Relaxed structures: Pnma PtSi(011) on Pm-3m LiTl(100)

3 cells of PtSi(011) on 10 of LiTl(100), with [01-1] along [010]; the film is strained by +1.9% and −1.2% in the plane and −0.4% along its normal. The learned potential PET-MAD placed the film on the substrate, for up to three pairs of terminations. DFT then relaxed up to 6 Å on each side of the interface, with the rest of the substrate held and the rest of the film rigid, and the same atoms of each slab alone.

The strained slab of Pnma PtSi(011) alone (48 Pt and 48 Si atoms), relaxed in r2SCAN+rVV10:
96
Lattice="6.8595 0 0 0 17.1488 0 0 0 24" pbc="T T F"
Si 1.468 1.763 6.481
Si 4.896 2.564 6.482
Si 1.468 7.48 6.481
Si 4.897 8.28 6.482
Si 1.468 13.196 6.481
Si 4.896 13.996 6.482
Pt 6.285 0.761 7.406
Pt 2.855 3.565 7.408
Pt 6.285 6.478 7.406
Pt 2.855 9.282 7.408
Pt 6.285 12.194 7.406
Pt 2.855 14.998 7.408
Pt 3.489 0.78 7.617
Pt 0.059 3.547 7.617
Pt 3.49 6.496 7.617
Pt 0.059 9.264 7.617
Pt 3.489 12.212 7.616
Pt 0.059 14.98 7.617
Si 4.885 4.628 8.274
Si 1.455 5.415 8.271
Si 4.885 10.344 8.274
Si 1.455 11.132 8.271
Si 4.885 16.061 8.274
Si 1.455 16.848 8.271
Si 6.66 1.808 9.48
Si 3.229 2.518 9.483
Si 6.66 7.524 9.48
Si 3.229 8.234 9.483
Si 6.66 13.241 9.48
Si 3.229 13.95 9.483
Pt 4.649 0.767 10.355
Pt 1.216 3.555 10.361
Pt 4.65 6.483 10.355
Pt 1.216 9.272 10.361
Pt 4.649 12.2 10.355
Pt 1.216 14.988 10.361
Pt 1.782 0.678 10.58
Pt 5.209 3.644 10.587
Pt 1.782 6.394 10.58
Pt 5.209 9.361 10.587
Pt 1.782 12.111 10.58
Pt 5.209 15.077 10.587
Si 6.616 5.425 11.449
Si 6.616 11.142 11.449
Si 6.616 16.858 11.449
Si 3.184 4.614 11.452
Si 3.184 10.33 11.452
Si 3.184 16.047 11.452
Si 4.895 1.728 12.514
Si 1.452 2.589 12.519
Si 4.895 7.444 12.514
Si 1.452 8.306 12.519
Si 4.895 13.16 12.514
Si 1.452 14.022 12.519
Pt 2.847 0.77 13.382
Pt 6.273 3.552 13.391
Pt 2.847 6.487 13.382
Pt 6.273 9.268 13.391
Pt 2.847 12.203 13.382
Pt 6.273 14.984 13.391
Pt 6.858 0.723 13.657
Pt 3.421 3.598 13.66
Pt 6.858 6.439 13.657
Pt 3.421 9.314 13.66
Pt 6.858 12.155 13.657
Pt 3.421 15.03 13.66
Si 1.391 4.635 14.512
Si 4.82 5.404 14.508
Si 1.391 10.351 14.512
Si 4.82 11.12 14.508
Si 1.391 16.067 14.512
Si 4.82 16.837 14.508
Si 3.16 1.781 15.656
Si 6.591 2.554 15.659
Si 3.16 7.497 15.656
Si 6.591 8.271 15.659
Si 3.16 13.213 15.656
Si 6.591 13.987 15.659
Pt 1.129 0.692 16.37
Pt 4.557 3.646 16.368
Pt 1.129 6.408 16.37
Pt 4.557 9.363 16.368
Pt 1.129 12.124 16.37
Pt 4.557 15.079 16.368
Pt 5.178 0.737 16.618
Pt 1.744 3.598 16.626
Pt 5.178 6.453 16.618
Pt 1.744 9.314 16.626
Pt 5.178 12.169 16.618
Pt 1.744 15.03 16.626
Si 6.551 4.586 17.41
Si 3.123 5.466 17.4
Si 6.551 10.302 17.41
Si 3.123 11.182 17.4
Si 6.551 16.018 17.41
Si 3.123 16.898 17.4

The interface (40 Li, 48 Pt, 48 Si and 40 Tl atoms), relaxed in r2SCAN+rVV10:
176
Lattice="6.8595 0 0 0 17.1488 0 0 0 38.4" pbc="T T F"
Li 3.42 3.428 6.902
Li 6.85 3.428 6.902
Li 3.42 6.858 6.902
Li 6.85 6.858 6.902
Li 3.42 10.287 6.902
Li 6.85 10.287 6.902
Li 3.42 13.717 6.902
Li 6.85 13.717 6.902
Li 3.42 17.147 6.902
Li 6.85 17.147 6.902
Tl 1.707 1.714 8.37
Tl 5.137 1.714 8.37
Tl 1.707 5.144 8.37
Tl 5.137 5.144 8.37
Tl 1.707 8.574 8.37
Tl 5.137 8.574 8.37
Tl 1.707 12.004 8.37
Tl 5.137 12.004 8.37
Tl 1.707 15.433 8.37
Tl 5.137 15.433 8.37
Li 3.428 0.002 10.082
Li 6.858 0.002 10.082
Li 3.428 3.432 10.082
Li 6.858 3.432 10.082
Li 3.428 6.862 10.082
Li 6.858 6.862 10.082
Li 3.428 10.291 10.082
Li 6.858 10.291 10.082
Li 3.428 13.721 10.082
Li 6.858 13.721 10.082
Tl 1.715 1.715 11.742
Tl 5.145 1.715 11.742
Tl 1.715 5.145 11.742
Tl 5.145 5.145 11.742
Tl 1.715 8.574 11.742
Tl 5.145 8.574 11.742
Tl 1.715 12.004 11.742
Tl 5.145 12.004 11.742
Tl 1.715 15.434 11.742
Tl 5.145 15.434 11.742
Li 0 0 13.457
Li 3.43 0 13.457
Li 0 3.43 13.457
Li 3.43 3.43 13.457
Li 0 6.859 13.457
Li 3.43 6.859 13.457
Li 0 10.289 13.457
Li 3.43 10.289 13.457
Li 0 13.719 13.457
Li 3.43 13.719 13.457
Tl 5.154 1.67 15.099
Tl 1.729 5.183 15.107
Tl 1.703 8.471 15.107
Tl 5.125 8.555 15.135
Tl 1.69 11.994 15.078
Tl 5.125 12.005 15.077
Tl 1.694 15.456 15.122
Tl 5.136 15.529 15.113
Tl 1.712 1.628 15.153
Tl 5.138 5.228 15.153
Li 3.255 10.189 16.65
Li 6.705 13.804 16.646
Li 0.013 3.388 16.66
Li 3.449 3.442 16.66
Li 0.043 10.168 16.814
Li 3.455 13.832 16.782
Li 0.021 6.868 16.912
Li 3.456 17.137 16.911
Li 3.427 6.978 17.1
Li 6.847 17.034 17.068
Tl 4.858 11.557 18.379
Tl 1.431 12.427 18.398
Tl 1.694 1.825 18.5
Tl 5.13 5.004 18.483
Tl 5.246 1.907 18.64
Tl 1.812 4.924 18.611
Tl 2.026 15.531 18.911
Tl 5.513 8.444 18.968
Tl 1.994 9.159 19.044
Tl 5.364 14.79 19.019
Si 0.05 0.07 20.515
Si 3.478 6.659 20.52
Si 3.462 0.898 20.611
Si 0.031 5.828 20.623
Si 0.032 11.494 20.652
Si 3.459 12.376 20.661
Pt 1.406 1.896 21.491
Pt 4.835 4.825 21.488
Pt 1.419 7.642 21.479
Pt 4.836 10.528 21.495
Pt 1.403 13.34 21.507
Pt 4.853 16.235 21.469
Pt 5.449 1.89 21.751
Pt 2.021 4.835 21.75
Pt 5.441 7.631 21.792
Pt 2.017 10.522 21.802
Pt 5.445 13.348 21.804
Pt 2.016 16.241 21.779
Si 3.409 2.961 22.434
Si 6.84 3.761 22.43
Si 3.406 8.666 22.504
Si 6.829 9.479 22.499
Si 3.399 14.395 22.497
Si 6.839 15.207 22.493
Si 5.13 0.135 23.611
Si 1.695 0.89 23.625
Si 5.125 5.826 23.623
Si 1.699 6.582 23.614
Si 5.122 11.554 23.633
Si 1.692 12.316 23.641
Pt 6.523 1.901 24.501
Pt 3.097 4.813 24.496
Pt 6.528 7.605 24.499
Pt 3.095 10.531 24.51
Pt 6.52 13.334 24.516
Pt 3.103 16.259 24.491
Pt 0.236 4.732 24.747
Pt 3.663 1.982 24.756
Pt 3.663 7.682 24.783
Pt 0.231 10.459 24.774
Pt 3.658 13.408 24.78
Pt 0.237 16.182 24.773
Si 1.631 2.949 25.611
Si 5.063 3.767 25.609
Si 1.625 8.66 25.619
Si 5.058 9.477 25.62
Si 1.626 14.389 25.622
Si 5.059 15.207 25.615
Si 3.334 0.068 26.674
Si 6.751 0.93 26.678
Si 3.334 5.785 26.674
Si 6.751 6.646 26.678
Si 3.334 11.501 26.674
Si 6.751 12.362 26.678
Pt 1.286 4.827 27.542
Pt 1.286 10.543 27.542
Pt 1.286 16.26 27.542
Pt 4.712 1.892 27.55
Pt 4.712 7.609 27.55
Pt 4.712 13.325 27.55
Pt 1.86 1.938 27.82
Pt 5.297 4.779 27.817
Pt 1.86 7.654 27.82
Pt 5.297 10.496 27.817
Pt 1.86 13.371 27.82
Pt 5.297 16.212 27.817
Si 6.69 2.975 28.671
Si 3.259 3.744 28.667
Si 6.69 8.691 28.671
Si 3.259 9.461 28.667
Si 6.69 14.408 28.671
Si 3.259 15.177 28.667
Si 1.599 0.121 29.815
Si 5.03 0.895 29.818
Si 1.599 5.838 29.815
Si 5.03 6.611 29.818
Si 1.599 11.554 29.815
Si 5.03 12.328 29.818
Pt 2.996 1.987 30.528
Pt 6.428 4.749 30.53
Pt 2.996 7.703 30.528
Pt 6.428 10.465 30.53
Pt 2.996 13.419 30.528
Pt 6.428 16.181 30.53
Pt 0.183 1.938 30.785
Pt 3.617 4.794 30.777
Pt 0.183 7.655 30.785
Pt 3.617 10.51 30.777
Pt 0.183 13.371 30.785
Pt 3.617 16.226 30.777
Si 4.99 2.926 31.569
Si 1.562 3.806 31.56
Si 4.99 8.643 31.569
Si 1.562 9.522 31.56
Si 4.99 14.359 31.569
Si 1.562 15.239 31.56
